Relaxed surfaces of CaNa12Sr2C9N18 (P-3m1)

Miller indices refer to the conventional cell with roughly a = 10.1 Å, c = 6.2 Å. A slab's termination, or an adsorbate's site, needn't be the most stable one. Unless it was free, the lattice is the bulk crystal's, which may come from another functional.

A (10-11) slab (18 C, 2 Ca, 36 N, 24 Na and 4 Sr atoms), relaxed in r2SCAN with the first 30 atoms held:
84
Lattice="10.1436 0 0 5.0718 10.8644 0 0 0 25.7378" pbc="T T F"
N 3.395 3.834 11.23
N 6.749 3.834 11.23
N 1.684 0.249 11.273
N 8.46 0.249 11.273
N 8.491 7.47 11.275
N 11.797 7.47 11.275
N 5.072 1.485 12.939
Na 5.072 3.883 12.944
Na 7.58 5.62 12.869
Na 12.707 5.62 12.869
N 5.072 6.291 12.948
C 5.072 0.253 12.964
Na 10.144 0.298 12.993
Na 2.536 2.091 12.969
Na 7.608 2.091 12.969
N 10.144 2.696 12.998
C 10.144 3.928 12.974
N 10.144 5.156 12.959
C 5.072 7.523 12.969
Ca 10.144 7.523 12.969
N 5.072 8.755 12.989
N 10.144 9.89 12.978
Na 7.58 9.426 13.068
Na 12.707 9.426 13.068
N 1.677 0.348 14.707
N 8.467 0.348 14.707
N 3.388 3.933 14.664
N 6.756 3.933 14.664
N 8.491 7.575 14.662
N 11.797 7.575 14.662
N 9.852 1.392 7.634
C 9.985 0.171 7.725
N 10.102 6.047 7.745
C 10.106 7.291 7.737
Na 4.979 0.197 7.833
N 10.107 8.523 7.765
N 5.403 2.589 7.869
C 5.26 3.812 7.85
N 5.13 5.044 7.885
Na 5.078 7.397 7.896
N 5.033 9.81 7.853
Ca 10.204 3.678 7.956
Na 7.634 9.274 8.114
Na 7.612 1.872 8.195
Na 12.508 9.126 8.152
Na 2.764 5.481 8.301
Na 7.55 5.617 8.262
N 3.433 0.067 9.548
N 6.732 0.092 9.518
N 8.482 3.764 9.48
N 13.517 7.43 9.512
N 6.785 7.5 9.498
N 11.723 3.851 9.577
C 2.546 0.163 10.402
C 7.603 0.168 10.4
Sr 4.993 1.965 10.435
C 2.49 3.832 10.41
C 7.611 3.798 10.365
C 12.643 7.444 10.398
C 7.653 7.482 10.389
Na 10.12 9.249 10.429
Na 10.14 5.614 10.522
Na 5.1 5.659 10.547
Sr 5.073 9.268 10.503
Na 10.194 2.068 10.693
C 7.526 7.551 15.443
Na 5.197 9.312 15.443
C 2.672 0.375 15.473
C 7.674 3.923 15.505
C 2.455 4.012 15.481
C 12.701 7.614 15.495
C 7.628 0.141 15.602
Na 5.278 1.898 15.572
Na 10.02 9.469 15.584
Sr 10.223 2.15 15.73
Sr 5.02 5.676 15.72
Na 10.044 5.715 15.719
N 3.627 0.41 16.213
N 6.574 7.533 16.197
N 8.57 3.917 16.327
N 11.687 4.096 16.284
N 13.608 7.662 16.323
N 11.871 10.81 16.479
Na 12.676 9.157 17.792

A (10-12) slab (36 C, 4 Ca, 72 N, 48 Na and 8 Sr atoms), relaxed in r2SCAN:
168
Lattice="10.1436 0 0 0 18.6961 0 0 0 27.4147" pbc="T T F"
Na 2.196 15.479 7.835
N 9.592 0.487 8.021
C 7.892 6.285 8.033
Sr 0.474 7.344 8.124
C 10.125 18.072 8.111
N 0.562 17 8.241
Na 5.168 17.421 8.25
N 3.579 10.302 8.34
N 6.869 6.226 8.599
Na 5.167 8.223 8.566
N 9.45 9.51 8.631
N 2.818 6.988 8.84
C 2.941 9.393 8.785
Na 0.021 11.777 8.809
Na 2.403 0.058 8.884
Na 7.4 0.509 8.913
N 4.851 0.92 8.875
C 8.251 9.588 8.93
N 8.423 13.431 8.97
N 1.644 13.621 8.999
C 4.854 2.135 9.182
Ca 10.086 2.301 9.323
N 2.3 8.421 9.293
N 7.079 9.649 9.293
Na 5.399 11.337 9.337
N 4.871 3.304 9.533
Na 2.576 4.721 9.62
N 3.486 16.696 9.68
Na 7.29 4.107 9.826
C 7.559 13.264 9.81
C 2.53 13.367 9.811
N 0.074 4.471 9.875
N 6.666 17.079 9.914
Sr 9.961 15.105 9.958
Na 4.95 5.822 10.109
C 10.064 5.615 10.326
Na 5.135 14.953 10.395
N 3.403 13.128 10.644
C 2.631 16.595 10.579
N 1.563 1.459 10.701
N 8.313 1.91 10.731
N 9.924 6.759 10.717
N 6.683 13.098 10.679
C 7.557 16.849 10.732
Na 7.516 7.569 10.754
Na 0.146 9.111 10.912
Na 2.632 7.32 11.196
Sr 4.895 18.469 11.239
N 5.102 7.926 11.265
Na 2.598 10.835 11.433
Na 7.552 10.804 11.446
Na 10.141 18.402 11.425
C 5.04 9.127 11.502
N 0.114 11.459 11.547
N 1.802 16.54 11.48
C 2.398 1.429 11.612
C 7.489 1.618 11.604
N 8.442 16.623 11.555
N 4.982 10.331 11.748
N 6.667 5.151 11.83
N 3.423 5.166 11.942
C 0.03 12.625 11.935
Na 4.941 3.297 12.047
Na 10.049 3.369 12.249
Ca 5.022 12.598 12.261
N 10.088 13.787 12.347
N 6.66 1.317 12.455
N 3.236 1.355 12.504
C 2.485 4.936 12.707
C 7.541 4.933 12.669
Na 2.42 14.321 12.698
N 8.419 8.883 12.799
Na 7.625 14.315 12.771
N 1.71 8.783 12.894
N 5.027 14.944 12.939
Na 10.011 6.86 13.156
Na 10.115 16.008 13.173
C 5.032 16.126 13.255
Sr 5.123 6.559 13.425
N 1.557 4.719 13.476
N 8.394 4.728 13.529
N 5.036 17.328 13.557
C 7.597 8.548 13.655
Na 7.558 17.868 13.657
C 2.525 8.45 13.759
Na 2.486 17.826 13.758
N 3.322 12.27 13.886
N 6.629 12.28 13.938
N 10.108 18.367 13.858
Sr 0.051 10.44 13.99
C 10.104 0.872 14.16
Na 5.043 0.99 14.242
Na 4.939 10.138 14.259
N 10.099 2.054 14.476
N 6.781 8.215 14.521
Na 2.554 2.683 14.643
N 3.347 8.115 14.615
Na 7.492 2.678 14.717
C 2.47 12.065 14.745
C 7.557 12.062 14.707
N 8.308 15.643 14.91
N 1.589 15.681 14.959
N 5.016 3.211 15.068
Ca 10.094 4.4 15.154
Na 4.978 13.63 15.165
Na 10.013 13.701 15.367
C 5.102 4.373 15.48
N 8.495 11.832 15.473
N 1.595 11.847 15.585
N 10.054 6.668 15.667
C 2.417 15.38 15.811
C 7.47 15.569 15.802
N 3.37 0.375 15.86
N 6.874 0.458 15.935
N 5.186 5.54 15.867
C 10.112 7.871 15.913
Na 2.48 6.194 15.969
Na 7.669 6.164 15.981
Na 5.07 17.292 15.99
N 0.03 9.072 16.15
Na 7.704 9.679 16.218
Sr 9.967 17.225 16.176
Na 5.218 7.887 16.503
C 2.486 0.149 16.682
N 1.611 3.901 16.735
Na 2.445 9.429 16.66
N 4.852 10.24 16.698
N 3.241 15.089 16.684
N 6.635 15.539 16.713
C 7.703 0.403 16.835
N 8.475 3.871 16.771
Na 0.063 2.045 17.02
C 4.992 11.383 17.089
Na 10.022 11.176 17.306
Sr 4.889 1.893 17.457
N 5.146 12.528 17.54
N 1.594 18.615 17.501
C 7.602 3.631 17.603
C 2.488 3.734 17.604
Na 2.218 12.892 17.589
N 8.557 0.302 17.734
Na 7.648 12.277 17.794
N 9.943 13.694 17.882
Na 0.327 5.662 18.078
N 2.007 7.349 18.122
N 7.372 8.577 18.122
Ca 5.014 14.697 18.091
C 9.926 14.863 18.233
N 6.716 3.377 18.416
N 3.351 3.567 18.445
C 3.18 7.41 18.485
N 9.923 16.078 18.539
Na 2.328 16.489 18.501
Na 7.475 16.941 18.531
Na 5.093 5.221 18.606
C 8.013 7.605 18.63
N 7.889 10.01 18.575
N 4.378 7.488 18.783
Na 0.096 8.775 18.848
N 1.797 10.773 18.816
N 8.651 6.697 19.075
Na 0.096 18.273 19.165
N 5.634 18.694 19.174
Sr 5.546 9.655 19.291
C 5.053 17.622 19.303
C 2.82 10.713 19.382
N 4.52 16.511 19.394
Na 7.268 1.519 19.579

A (10-11) slab (18 C, 2 Ca, 36 N, 24 Na and 4 Sr atoms), relaxed in r2SCAN with the first 36 atoms held:
84
Lattice="10.1436 0 0 5.0718 10.8644 0 0 0 24.1436" pbc="T T F"
Na 10.144 9.21 10.256
C 2.536 0.21 10.384
C 7.608 0.21 10.384
Sr 5.072 2.005 10.363
C 2.52 3.827 10.363
C 7.624 3.827 10.363
Na 5.072 5.642 10.384
Na 10.144 5.642 10.384
C 7.624 7.457 10.406
C 12.663 7.457 10.406
Sr 5.072 9.279 10.406
Na 10.144 2.074 10.512
N 3.395 3.834 11.23
N 6.749 3.834 11.23
N 1.684 0.249 11.273
N 8.46 0.249 11.273
N 8.491 7.47 11.275
N 11.797 7.47 11.275
N 5.072 1.485 12.939
Na 5.072 3.883 12.944
Na 7.58 5.62 12.869
Na 12.707 5.62 12.869
N 5.072 6.291 12.948
C 5.072 0.253 12.964
Na 10.144 0.298 12.993
Na 2.536 2.091 12.969
Na 7.608 2.091 12.969
N 10.144 2.696 12.998
C 10.144 3.928 12.974
N 10.144 5.156 12.959
C 5.072 7.523 12.969
Ca 10.144 7.523 12.969
N 5.072 8.755 12.989
N 10.144 9.89 12.978
Na 7.58 9.426 13.068
Na 12.707 9.426 13.068
Na 5.072 0.125 7.776
C 10.144 0.222 7.79
N 10.144 1.461 7.807
N 5.072 2.536 7.792
C 5.072 3.777 7.808
N 10.144 6.142 7.845
Na 5.072 7.392 7.835
C 10.144 7.379 7.803
N 10.144 8.609 7.795
N 5.072 9.854 7.811
Ca 10.144 3.817 7.876
N 5.072 5.007 7.879
Na 2.533 1.931 8.057
Na 7.61 1.931 8.057
Na 7.706 9.175 8.11
Na 12.581 9.175 8.11
Na 2.655 5.615 8.209
Na 7.488 5.615 8.209
N 3.376 0.174 9.461
N 6.767 0.174 9.461
N 8.474 3.798 9.451
N 11.813 3.798 9.451
N 6.759 7.464 9.501
N 13.528 7.464 9.501
N 3.443 3.92 14.527
N 6.7 3.92 14.527
N 8.503 7.542 14.519
N 11.784 7.542 14.519
N 1.608 0.343 14.594
N 8.536 0.343 14.594
C 2.499 3.95 15.337
C 7.644 3.95 15.337
C 7.559 7.544 15.325
C 12.728 7.544 15.325
C 2.576 0.316 15.387
C 7.567 0.316 15.387
Na 5.072 1.958 15.482
Na 5.072 9.269 15.516
Sr 10.144 2.117 15.749
Sr 5.072 5.66 15.721
Na 10.144 5.722 15.658
Na 10.144 9.444 15.741
N 3.515 0.304 16.149
N 6.628 0.304 16.149
N 8.565 3.992 16.13
N 11.722 3.992 16.13
N 6.624 7.549 16.097
N 13.664 7.549 16.097

A (0001) slab (18 C, 2 Ca, 36 N, 24 Na and 4 Sr atoms), relaxed in r2SCAN with the first 32 atoms held:
84
Lattice="10.1436 0 0 -5.0718 8.7846 0 0 0 28.1853" pbc="T T F"
Sr 0 5.856 11.935
Na 2.564 1.48 12.097
Na 7.58 1.48 12.097
Na 5.072 5.824 12.097
N 0 1.909 12.297
N -3.419 7.83 12.297
N 3.419 7.83 12.297
C 0 2.91 13.007
C -2.552 7.33 13.007
C 2.552 7.33 13.007
Na 5.072 2.928 13.058
N 0 3.92 13.712
N -1.677 6.824 13.712
N 1.677 6.824 13.712
Na 0 0 14.093
Na 5.072 0 14.093
Na -2.536 4.392 14.093
Na 2.536 4.392 14.093
N 3.395 1.96 14.473
N 6.749 1.96 14.473
N 5.072 4.864 14.473
Na 0 5.856 15.127
C 2.52 1.455 15.178
C 7.624 1.455 15.178
C 5.072 5.875 15.178
N 1.653 0.954 15.889
N 8.491 0.954 15.889
N 5.072 6.876 15.889
Na 0 2.96 16.088
Na -2.508 7.304 16.088
Na 2.508 7.304 16.088
Sr 5.072 2.928 16.25
Na 2.93 4.323 7.724
Na 7.214 4.323 7.724
N 3.107 2.129 8.035
N 7.037 2.129 8.035
N 5.072 4.877 8.209
Na 0 6.043 8.817
C 2.429 1.558 8.875
C 7.715 1.558 8.875
C 5.072 5.838 8.98
Sr 5.072 2.653 9.584
N 1.78 0.998 9.765
N 8.364 0.998 9.765
N 5.072 6.775 9.764
Na 0 2.828 9.919
N -1.693 4.957 9.913
N 1.693 4.957 9.913
Na -2.603 7.444 9.984
Na 2.603 7.444 9.984
N 0 7.783 10.222
C -2.519 4.44 10.694
C 2.519 4.44 10.694
Ca 0 0.016 10.869
C 0 8.773 10.959
N 3.313 3.94 11.48
N 6.831 3.94 11.48
N 5.072 0.973 11.69
N 0 8.066 16.515
N -1.703 4.877 16.564
N 1.703 4.877 16.564
Ca 0 0.058 17.296
C 2.577 4.4 17.284
C 7.567 4.4 17.284
C 5.072 0.122 17.398
N 3.45 3.905 18.007
N 6.694 3.905 18.007
Na 2.459 1.536 18.246
Na 7.684 1.536 18.246
Na 5.072 5.921 18.166
N 5.072 1.019 18.277
N 0 2.317 18.378
Sr 0 4.98 18.712
N -3.473 7.885 18.717
N 3.473 7.885 18.717
C -2.557 7.222 19.237
C 2.557 7.222 19.237
Na 5.072 3.056 19.402
C 0 2.107 19.627
N -1.665 6.573 19.749
N 1.665 6.573 19.749
Na 0 8.112 20.039
Na 5.072 8.412 20.5
N 0 1.898 20.818

A (02-21) slab (27 C, 3 Ca, 54 N, 36 Na and 6 Sr atoms), relaxed in r2SCAN with the first 54 atoms held:
126
Lattice="10.1436 0 0 -5.0718 15.5123 0 0 0 26.2905" pbc="T T F"
Na 2.564 5.118 11.245
Na 7.58 5.118 11.245
Na 0 2.634 11.335
Na 5.072 2.634 11.335
Sr 5.072 7.783 11.32
Na -2.536 10.391 11.335
Na 2.536 10.391 11.335
Na 5.072 12.846 11.285
Na 2.564 0.151 11.425
Na 7.58 0.151 11.425
Na 0 7.935 11.385
Sr 0 12.998 11.35
N 0 0.073 11.891
N 5.072 5.215 11.915
N 0 10.437 11.94
C 0 0.092 13.119
C 2.52 2.705 13.149
C 7.624 2.705 13.149
N 1.653 3.574 13.139
N 8.491 3.574 13.139
Ca 0 5.269 13.145
C 5.072 5.269 13.145
C -2.52 7.833 13.142
C 2.52 7.833 13.142
N 3.395 8.7 13.124
N 6.749 8.7 13.124
Na 5.072 10.414 13.128
N -3.388 12.135 13.131
N 3.388 12.135 13.131
C -2.536 13.025 13.145
C 2.536 13.025 13.145
Na 5.072 0.123 13.163
N 3.395 1.838 13.166
N 6.749 1.838 13.166
N -1.653 6.963 13.152
N 1.653 6.963 13.152
C 0 10.445 13.172
N -1.684 13.915 13.16
N 1.684 13.915 13.16
N 0 0.101 14.351
N 5.072 5.323 14.376
N 0 10.464 14.399
Na 0 2.603 14.905
Na -2.564 10.386 14.866
Na 2.564 10.386 14.866
Sr 5.072 13.052 14.94
Na 2.536 0.147 14.955
Na 7.608 0.147 14.955
Sr 5.072 2.754 14.97
Na 2.564 5.42 15.045
Na 7.58 5.42 15.045
Na 0 7.903 14.955
Na 5.072 7.903 14.955
Na 0 13.204 15.005
Sr 5.149 2.257 7.75
Na -0.038 13.18 7.998
Na 2.215 5.524 8.089
Na -0.219 2.984 8.187
Na -2.813 10.275 8.247
Na 2.846 10.403 8.235
N -0.017 15.457 8.215
N 0.01 5.19 8.28
N 5.089 10.515 8.257
N 3.317 3.435 8.834
C 2.414 2.621 9.11
N 1.524 1.83 9.382
N -1.647 12.127 9.372
N 1.613 12.145 9.351
N 8.508 1.715 9.521
C 7.539 2.463 9.499
N 6.554 3.211 9.467
C -0.006 5.202 9.506
Na 5.195 5.268 9.495
C 5.079 10.451 9.479
C 2.493 13.009 9.543
C -0.029 15.501 9.451
N 3.314 6.789 9.636
C 2.581 7.788 9.618
N 1.871 8.785 9.629
Na 0.009 10.205 9.576
C -2.509 13.007 9.555
Ca 5.068 15.413 9.59
C -2.516 7.783 9.683
N -1.762 8.759 9.663
N 6.848 6.838 9.752
N -3.328 13.881 9.781
N 3.329 13.861 9.776
N 5.033 0.049 10.679
N 0.003 5.176 10.75
N 5.065 10.378 10.724
N 0.003 5.334 15.537
N 5.068 0.176 15.634
N 5.034 10.516 15.563
N 6.829 3.702 16.545
N 1.839 1.782 16.638
N 8.41 1.818 16.601
C 7.634 2.776 16.596
Na 0 0.268 16.693
C 2.571 2.763 16.66
N 3.328 3.744 16.653
N -1.642 8.776 16.708
Ca 0.008 10.5 16.681
C 2.462 13.096 16.737
N -3.269 13.992 16.67
N 3.268 14.021 16.692
C 0.003 5.275 16.779
Na 5.184 5.286 16.809
N 6.535 7.305 16.842
C -2.623 8.042 16.77
C 5.027 10.543 16.805
N -1.55 12.236 16.832
N 1.625 12.186 16.754
C -2.424 13.105 16.765
C 5.077 0.074 16.861
N 1.51 8.626 16.881
C 2.411 7.854 17.178
N 3.319 7.061 17.479
Na 2.771 0.212 18.032
Na 7.387 0.361 18.025
N 0.023 5.263 18.005
N 5.021 10.547 18.03
Na -0.264 7.465 18.061
N 0.012 15.478 18.094
Na 2.233 4.995 18.22
Na 0.091 13.225 18.216
Sr 5.132 8.312 18.57
